Relaxed structures from a DFT study of interstitial Ni at the As core of the 90° Shockley partial in GaAs (F-43m)

They can include metastable forms and reference structures, such as a clean host or a free molecule. Learned potentials proposed many of the starting structures, and made any amorphous part.

The defect in the dipole's cell (As288Ga288Ni), relaxed in r2SCAN:
577
Lattice="19.6274 -19.6999 0.0151 21.968 19.6999 -0.0305 0 0 16.0337" pbc="T T T"
As 20.438 -16.824 0.01
Ga 22.729 -15.996 0.01
As 15.687 -13.529 0.009
As 22.629 -13.538 0.007
Ga 18.009 -12.708 0.011
As 10.983 -10.261 0.02
As 17.973 -10.248 0.008
Ga 20.293 -9.433 0.006
As 20.326 -6.974 0.006
As 27.207 -6.982 0.001
Ga 22.643 -6.152 0.003
Ga 29.511 -6.183 0.02
Ga 8.596 -6.117 0.016
Ga 15.704 -6.14 0
As 36.225 -3.79 -0.003
As 8.504 -3.661 0.017
As 22.764 -3.692 0.002
As 29.571 -3.719 0.016
Ga 3.812 -2.866 0.014
Ga 18.189 -2.868 0.001
Ga 25.083 -2.863 -0.005
As 18.531 -0.424 0.001
Ga 1.111 0.416 0.023
Ni 31.887 1.629 0.043
As 35.453 2.832 0.001
As 21.133 2.87 -0.004
As 14.358 3 -0.009
Ga 23.461 3.708 -0.006
Ga 37.766 3.712 -0.014
Ga 16.638 3.752 0
As 30.616 6.081 0.03
As 16.709 6.187 0.005
As 23.578 6.163 -0.003
Ga 32.957 6.946 -0.003
Ga 19.002 6.992 -0.002
Ga 25.907 6.978 0.001
As 12.133 9.413 -0.012
As 19.023 9.438 0.003
As 25.946 9.438 -0.003
Ga 14.426 10.212 0.026
Ga 21.319 10.266 -0.006
Ga 28.272 10.261 0.008
As 21.28 12.72 -0.009
As 28.247 12.724 -0.007
Ga 16.686 13.468 -0.005
Ga 23.583 13.544 -0.013
As 23.474 15.999 -0.021
Ga 18.847 16.803 -0.018
As 3.451 -0.415 0.078
Ga 7.91 0.397 0.057
Ga 30.539 3.608 0.054
As 14.4 12.654 0.069
Ga 31.874 -2.934 0.209
Ga 13.886 0.618 0.269
As 32.438 -0.53 0.833
Ga 11.643 0.608 1.303
As 34.752 -0.593 1.787
Ga 12.179 -6.05 1.942
As 12.241 -3.569 1.851
Ga 24.323 0.422 1.932
As 10.97 2.93 1.895
Ga 8.706 7.012 1.945
As 16.99 -16.814 2.012
Ga 19.294 -15.984 2.015
As 19.176 -13.532 2.012
As 26.049 -13.505 1.988
Ga 14.482 -12.743 2.016
Ga 21.481 -12.715 2.01
As 14.47 -10.261 2.009
As 21.442 -10.26 2.007
As 28.309 -10.255 1.989
Ga 30.617 -9.501 2.001
Ga 9.819 -9.392 2.027
Ga 16.805 -9.431 2.014
Ga 23.744 -9.434 2.007
As 30.606 -7.071 2.008
As 16.841 -6.964 2.019
As 23.769 -6.982 2.006
As 9.83 -6.9 2.015
Ga 19.178 -6.152 2.012
Ga 26.073 -6.176 2.003
As 5.026 -3.67 2.026
As 19.304 -3.692 2.017
As 26.162 -3.72 2.001
Ga 35.105 -3.018 2.018
Ga 21.64 -2.859 2.001
Ga 28.463 -2.929 2.019
Ga 14.683 -2.809 1.978
As 28.796 -0.478 1.976
As 21.968 -0.411 1.984
Ga 17.497 0.411 2.03
Ga 39.277 0.432 1.974
As 4.242 2.872 1.999
As 17.712 2.869 2.004
As 24.621 2.87 1.988
Ga 34.193 3.568 2.029
Ga 20.013 3.699 2.004
Ga 26.985 3.672 2
Ga 6.496 3.753 1.96
Ga 13.211 3.82 1.968
As 27.084 6.139 1.999
As 34.112 6.069 1.998
As 13.27 6.239 2.001
As 20.126 6.154 2.002
Ga 29.435 6.937 2.034
Ga 15.573 6.987 2.009
Ga 22.432 6.988 2.002
As 15.58 9.423 2.024
As 22.471 9.446 2
As 29.464 9.426 2.008
Ga 17.869 10.241 2.008
Ga 24.785 10.273 2
As 17.831 12.689 2.008
As 24.761 12.733 1.995
Ga 20.116 13.526 1.996
Ga 27.08 13.569 2
As 20.005 15.979 1.984
Ga 22.285 16.817 1.981
As 21.962 19.274 1.986
Ga 32.885 -6.271 2.108
Ga 7.347 -2.792 2.063
As 15.209 -0.399 2.059
Ga 4.652 0.423 2.065
As 32.842 -3.831 2.232
As 7.034 -0.339 2.202
As 31.777 2.695 2.195
Ga 31.034 0.339 2.603
As 11.755 -0.362 3.632
Ga 11.192 -2.751 3.912
As 38.094 -0.428 3.927
Ga 27.628 0.392 3.914
Ga 35.721 0.417 3.9
Ga 9.86 3.801 3.923
As 9.848 6.233 3.941
As 20.444 -16.824 4.019
Ga 22.736 -15.996 4.021
As 15.686 -13.54 4.016
As 22.622 -13.546 4.014
Ga 18.008 -12.715 4.015
Ga 24.913 -12.724 4.007
As 10.983 -10.263 4.025
As 17.975 -10.257 4.013
As 24.866 -10.278 4.008
Ga 27.161 -9.481 3.998
Ga 13.307 -9.387 4.004
Ga 20.294 -9.441 4.011
As 20.327 -6.984 4.01
As 27.155 -7.048 4.007
As 13.324 -6.899 3.982
Ga 29.463 -6.336 4.014
Ga 22.639 -6.156 4.008
Ga 15.681 -6.109 4.02
Ga 8.675 -6.002 4.025
As 29.447 -3.921 4.009
As 36.24 -3.766 4.034
As 22.754 -3.7 4.004
As 15.777 -3.643 4.03
As 8.701 -3.495 4.03
Ga 3.786 -2.877 4.018
Ga 25.067 -2.88 4
Ga 18.158 -2.849 4.017
As 3.446 -0.422 4.017
As 25.33 -0.426 3.979
Ga 1.13 0.421 3.996
Ga 14.053 0.395 4.046
Ga 20.865 0.42 4.021
As 28.128 2.82 4.021
As 14.283 2.869 3.956
As 21.147 2.872 4.004
As 35.449 2.859 4.015
As 7.577 2.997 3.989
Ga 16.576 3.684 4.001
Ga 23.475 3.704 3.997
Ga 37.777 3.704 3.986
As 16.679 6.139 4.01
As 23.593 6.165 3.999
Ga 32.946 6.944 4.006
Ga 12.137 7.019 4.002
Ga 18.978 6.962 4.005
Ga 25.922 6.99 4
As 12.129 9.447 4.008
As 19.01 9.414 4.006
As 25.969 9.459 3.999
Ga 14.436 10.203 4.033
Ga 21.306 10.252 4.004
Ga 28.302 10.299 4.005
As 21.271 12.707 4
As 28.308 12.783 3.996
Ga 16.688 13.484 4.02
Ga 23.572 13.533 3.996
As 23.457 15.987 3.987
Ga 18.855 16.819 3.984
As 18.518 -0.406 4.074
Ga 30.536 3.614 4.12
As 30.597 6.099 4.064
As 14.418 12.635 4.07
Ga 31.658 -3.055 4.262
Ga 8.073 0.608 4.288
As 31.107 -0.678 4.884
Ga 10.311 0.599 5.327
As 28.795 -0.637 5.8
As 34.773 -0.481 5.932
Ga 39.264 0.42 5.936
As 10.941 2.922 5.905
As 16.973 -16.825 6.023
Ga 19.283 -15.996 6.024
As 19.166 -13.541 6.022
As 26.047 -13.506 6.025
Ga 14.513 -12.7 6.018
Ga 21.474 -12.725 6.021
As 21.432 -10.269 6.019
As 28.309 -10.262 6.002
As 14.487 -10.233 6.005
Ga 30.61 -9.486 6.03
Ga 9.818 -9.392 6.028
Ga 16.819 -9.423 6.015
Ga 23.733 -9.448 6.011
As 30.603 -7.056 6.039
As 16.854 -6.964 6.01
As 23.75 -6.999 6.014
As 9.829 -6.902 6.027
Ga 19.187 -6.152 6.013
Ga 26.053 -6.213 6.013
Ga 12.176 -6.052 6.007
As 26.108 -3.769 6.016
As 5.001 -3.7 6.013
As 19.312 -3.697 6.009
As 12.229 -3.565 6.005
Ga 28.402 -3.044 5.998
Ga 21.646 -2.865 6.01
Ga 35.08 -2.944 6.019
Ga 7.308 -2.812 6.013
As 21.974 -0.418 6.018
Ga 24.286 0.439 5.999
As 4.239 2.875 6.013
As 17.69 2.866 6.011
As 24.612 2.883 6.008
Ga 13.23 3.713 5.969
Ga 20.006 3.687 6.004
Ga 26.967 3.702 6.003
Ga 34.239 3.693 6.036
Ga 6.502 3.754 6.018
As 20.12 6.147 6.008
As 13.256 6.163 5.99
As 27.075 6.162 6.011
As 34.158 6.154 6.011
Ga 8.711 6.999 5.963
Ga 15.553 6.961 6.015
Ga 22.43 6.977 6.003
Ga 29.419 6.974 6.043
As 15.572 9.404 6.033
As 22.467 9.435 6.005
As 29.457 9.451 6.018
Ga 17.867 10.221 6.011
Ga 24.782 10.259 6.003
As 17.839 12.667 6.01
As 24.751 12.717 5.998
Ga 20.117 13.528 6.002
Ga 27.067 13.547 5.994
As 20.009 15.986 5.991
Ga 22.291 16.825 5.991
As 21.985 19.285 5.97
Ga 32.901 -6.3 6.094
Ga 14.639 -2.78 6.056
As 6.753 -0.403 6.093
Ga 4.474 0.412 6.055
Ga 17.32 0.42 6.072
As 31.908 2.825 6.133
As 32.873 -3.87 6.176
As 14.928 -0.331 6.197
Ga 32.552 0.448 6.484
As 10.201 -0.388 7.636
Ga 10.815 -2.774 7.912
As 25.475 -0.422 7.944
Ga 27.854 0.418 7.905
Ga 35.927 0.386 7.888
Ga 9.874 3.768 7.925
As 20.443 -16.826 8.027
Ga 22.732 -15.997 8.027
As 15.683 -13.532 8.026
As 22.628 -13.54 8.024
Ga 18.006 -12.71 8.028
Ga 24.91 -12.681 8.017
As 10.982 -10.251 8.037
As 17.97 -10.25 8.025
As 24.88 -10.237 8.017
Ga 13.316 -9.415 8.014
Ga 20.29 -9.435 8.023
Ga 27.184 -9.44 8.006
As 20.322 -6.977 8.024
As 27.201 -6.993 8.018
As 13.355 -6.942 7.99
Ga 22.638 -6.155 8.021
Ga 29.505 -6.206 8.037
Ga 8.597 -6.114 8.032
Ga 15.704 -6.139 8.017
As 36.23 -3.795 8.005
As 8.504 -3.659 8.033
As 15.829 -3.683 8.012
As 22.754 -3.695 8.02
As 29.56 -3.748 8.032
Ga 3.814 -2.868 8.031
Ga 18.188 -2.868 8.018
Ga 25.07 -2.867 8.014
As 18.528 -0.423 8.018
As 38.227 -0.437 7.967
Ga 1.117 0.415 8.04
Ga 20.845 0.422 8.003
As 35.444 2.824 8.021
As 7.631 2.877 7.999
As 21.134 2.871 8.012
As 28.176 2.856 7.98
As 14.357 3.001 8.007
Ga 23.463 3.71 8.008
Ga 37.76 3.71 8.005
Ga 16.637 3.753 8.016
As 30.599 6.107 8.04
As 9.842 6.202 7.962
As 16.708 6.189 8.021
As 23.578 6.164 8.013
Ga 12.139 6.977 7.992
Ga 19.002 6.991 8.014
Ga 25.907 6.98 8.015
Ga 32.938 6.96 8.014
As 12.133 9.408 8.004
As 19.023 9.437 8.018
As 25.946 9.44 8.013
Ga 14.431 10.198 8.042
Ga 21.319 10.264 8.01
Ga 28.271 10.267 8.021
As 21.282 12.719 8.007
As 28.247 12.729 8.008
Ga 16.688 13.462 8.008
Ga 23.584 13.543 8.004
As 23.477 15.998 7.995
Ga 18.851 16.798 7.997
As 3.455 -0.417 8.096
Ga 7.91 0.396 8.074
Ga 30.583 3.621 8.086
As 14.407 12.635 8.085
Ga 31.872 -3.019 8.226
Ga 13.887 0.618 8.286
As 32.439 -0.63 8.745
Ga 11.644 0.608 9.32
As 34.728 -0.617 9.774
As 12.241 -3.567 9.868
As 10.97 2.93 9.912
As 16.996 -16.816 10.022
Ga 19.299 -15.984 10.029
As 19.176 -13.532 10.028
As 26.048 -13.508 10.005
Ga 14.476 -12.743 10.032
Ga 21.482 -12.715 10.026
As 14.468 -10.261 10.025
As 21.442 -10.26 10.024
As 28.306 -10.261 10.006
Ga 30.615 -9.513 10.018
Ga 9.818 -9.385 10.044
Ga 16.804 -9.432 10.031
Ga 23.743 -9.435 10.024
As 30.605 -7.086 10.026
As 16.84 -6.964 10.036
As 23.768 -6.982 10.022
As 9.83 -6.895 10.032
Ga 19.177 -6.152 10.03
Ga 26.072 -6.177 10.018
Ga 12.18 -6.048 9.959
As 5.027 -3.671 10.044
As 19.301 -3.692 10.035
As 26.161 -3.719 10.015
Ga 35.109 -3.037 10.026
Ga 21.637 -2.859 10.022
Ga 28.464 -2.936 10.029
Ga 14.684 -2.808 9.996
As 28.766 -0.475 9.953
As 21.96 -0.41 10.005
Ga 17.498 0.412 10.05
Ga 24.31 0.427 9.955
Ga 39.282 0.431 9.985
As 4.243 2.87 10.017
As 17.711 2.87 10.02
As 24.624 2.874 10.002
Ga 34.156 3.573 10.026
Ga 20.013 3.7 10.02
Ga 26.993 3.677 10.003
Ga 6.496 3.751 9.977
Ga 13.211 3.819 9.986
As 27.084 6.145 10.013
As 34.103 6.074 10.009
As 13.27 6.238 10.019
As 20.125 6.155 10.02
Ga 8.705 7.008 9.962
Ga 15.573 6.984 10.028
Ga 22.432 6.989 10.019
Ga 29.43 6.959 10.045
As 15.58 9.42 10.045
As 22.471 9.446 10.018
As 29.461 9.441 10.024
Ga 17.87 10.238 10.024
Ga 24.785 10.273 10.017
As 17.833 12.684 10.022
As 24.761 12.733 10.012
Ga 20.117 13.522 10.013
Ga 27.08 13.568 10.018
As 20.008 15.976 10
Ga 22.288 16.815 9.997
As 21.965 19.272 10.001
Ga 32.892 -6.313 10.128
Ga 7.347 -2.793 10.081
As 15.209 -0.398 10.078
Ga 4.654 0.422 10.083
As 31.695 2.777 10.145
As 32.86 -3.883 10.242
As 7.036 -0.34 10.22
Ga 31.009 0.402 10.427
As 11.755 -0.362 11.65
Ga 11.192 -2.751 11.93
As 38.094 -0.431 11.931
Ga 27.639 0.399 11.92
Ga 35.72 0.412 11.902
Ga 9.86 3.8 11.942
As 20.445 -16.824 12.034
Ga 22.737 -15.996 12.038
As 15.686 -13.54 12.029
As 22.622 -13.545 12.031
Ga 18.008 -12.716 12.03
Ga 24.913 -12.724 12.024
As 10.983 -10.259 12.041
As 17.976 -10.257 12.029
As 24.866 -10.278 12.025
Ga 27.16 -9.482 12.015
Ga 13.307 -9.384 12.02
Ga 20.295 -9.44 12.028
As 20.329 -6.983 12.028
As 27.154 -7.049 12.023
As 13.324 -6.896 11.999
Ga 29.462 -6.34 12.028
Ga 22.641 -6.154 12.025
Ga 15.681 -6.107 12.038
Ga 8.674 -6.002 12.044
As 29.452 -3.926 12.017
As 36.244 -3.777 12.043
As 22.758 -3.698 12.021
As 15.777 -3.642 12.047
As 8.701 -3.495 12.048
Ga 3.786 -2.878 12.036
Ga 25.072 -2.876 12.017
Ga 18.158 -2.848 12.036
As 3.446 -0.423 12.034
As 25.34 -0.422 11.992
Ga 1.13 0.421 12.012
Ga 20.867 0.421 12.044
As 28.116 2.83 12.037
As 14.283 2.869 11.974
As 21.146 2.872 12.019
As 35.444 2.857 12
As 7.577 2.997 12.007
Ga 16.577 3.684 12.019
Ga 23.474 3.705 12.01
Ga 37.776 3.702 11.986
As 16.68 6.139 12.03
As 9.848 6.232 11.959
As 23.593 6.166 12.017
Ga 32.946 6.949 12.02
Ga 12.137 7.017 12.021
Ga 18.978 6.962 12.023
Ga 25.922 6.991 12.016
As 12.129 9.445 12.028
As 19.01 9.414 12.025
As 25.969 9.46 12.017
Ga 21.307 10.251 12.022
Ga 28.302 10.298 12.027
As 21.271 12.706 12.018
As 28.308 12.783 12.017
Ga 16.69 13.475 12.034
Ga 23.573 13.533 12.013
As 23.457 15.986 12.005
Ga 18.857 16.816 11.998
As 18.519 -0.405 12.094
Ga 14.052 0.396 12.064
Ga 30.508 3.643 12.106
As 30.591 6.118 12.074
Ga 14.436 10.198 12.058
As 14.419 12.629 12.1
Ga 31.668 -3.066 12.234
Ga 8.073 0.608 12.306
As 31.129 -0.667 12.7
Ga 10.31 0.598 13.345
As 28.859 -0.616 13.776
As 34.819 -0.504 13.95
As 10.941 2.922 13.923
As 16.969 -16.823 14.032
Ga 19.281 -15.995 14.037
As 19.166 -13.54 14.038
As 26.047 -13.504 14.042
Ga 14.524 -12.69 14.033
Ga 21.475 -12.723 14.037
As 21.435 -10.267 14.035
As 28.31 -10.258 14.019
As 14.492 -10.226 14.021
Ga 30.61 -9.48 14.048
Ga 9.819 -9.397 14.047
Ga 16.824 -9.418 14.032
Ga 23.736 -9.443 14.028
As 16.857 -6.96 14.027
As 23.757 -6.993 14.031
As 9.829 -6.905 14.046
Ga 26.061 -6.201 14.029
Ga 12.175 -6.053 14.024
Ga 19.19 -6.15 14.03
As 26.128 -3.754 14.029
As 5.001 -3.7 14.032
As 19.316 -3.695 14.026
As 12.228 -3.566 14.022
Ga 28.427 -3.021 14.004
Ga 35.086 -2.965 14.029
Ga 21.651 -2.864 14.028
Ga 7.307 -2.812 14.031
As 21.987 -0.418 14.037
Ga 24.307 0.433 14.022
Ga 39.258 0.422 13.95
As 4.238 2.876 14.03
As 17.691 2.865 14.029
As 24.601 2.881 14.023
As 31.96 2.863 14.038
Ga 13.231 3.713 13.987
Ga 20.007 3.688 14.021
Ga 26.946 3.703 14.015
Ga 34.281 3.707 14.036
Ga 6.502 3.755 14.036
As 20.12 6.147 14.026
As 13.257 6.163 14.008
As 27.073 6.161 14.029
As 34.174 6.165 14.019
Ga 8.711 7.002 13.98
Ga 15.553 6.961 14.035
Ga 22.431 6.977 14.021
As 22.468 9.435 14.023
As 29.459 9.442 14.041
Ga 17.867 10.222 14.03
Ga 24.782 10.258 14.021
As 17.838 12.669 14.03
As 24.751 12.716 14.016
Ga 20.116 13.529 14.02
Ga 27.067 13.546 14.013
As 20.006 15.987 14.009
Ga 22.289 16.826 14.008
As 21.981 19.286 13.984
As 30.602 -7.048 14.057
Ga 32.894 -6.274 14.114
Ga 14.639 -2.781 14.074
As 6.752 -0.403 14.111
Ga 4.473 0.413 14.072
Ga 17.32 0.42 14.09
Ga 29.421 6.962 14.064
As 15.573 9.404 14.057
As 32.858 -3.833 14.191
As 14.928 -0.331 14.215
Ga 32.599 0.438 14.24
As 10.2 -0.389 15.653
Ga 10.815 -2.776 15.929
Ga 27.922 0.417 15.931
Ga 35.927 0.398 15.923
Ga 9.874 3.77 15.942
Ga 24.911 -12.677 16.033
As 24.883 -10.233 16.034
Ga 13.317 -9.418 16.031
Ga 27.187 -9.432 16.023
As 13.355 -6.945 16.007
As 15.83 -3.684 16.029
As 25.518 -0.423 15.96
As 38.226 -0.432 15.985
Ga 20.85 0.421 16.018
As 7.631 2.878 16.016
As 28.147 2.861 15.996
As 9.842 6.205 15.979
Ga 12.139 6.981 16.01
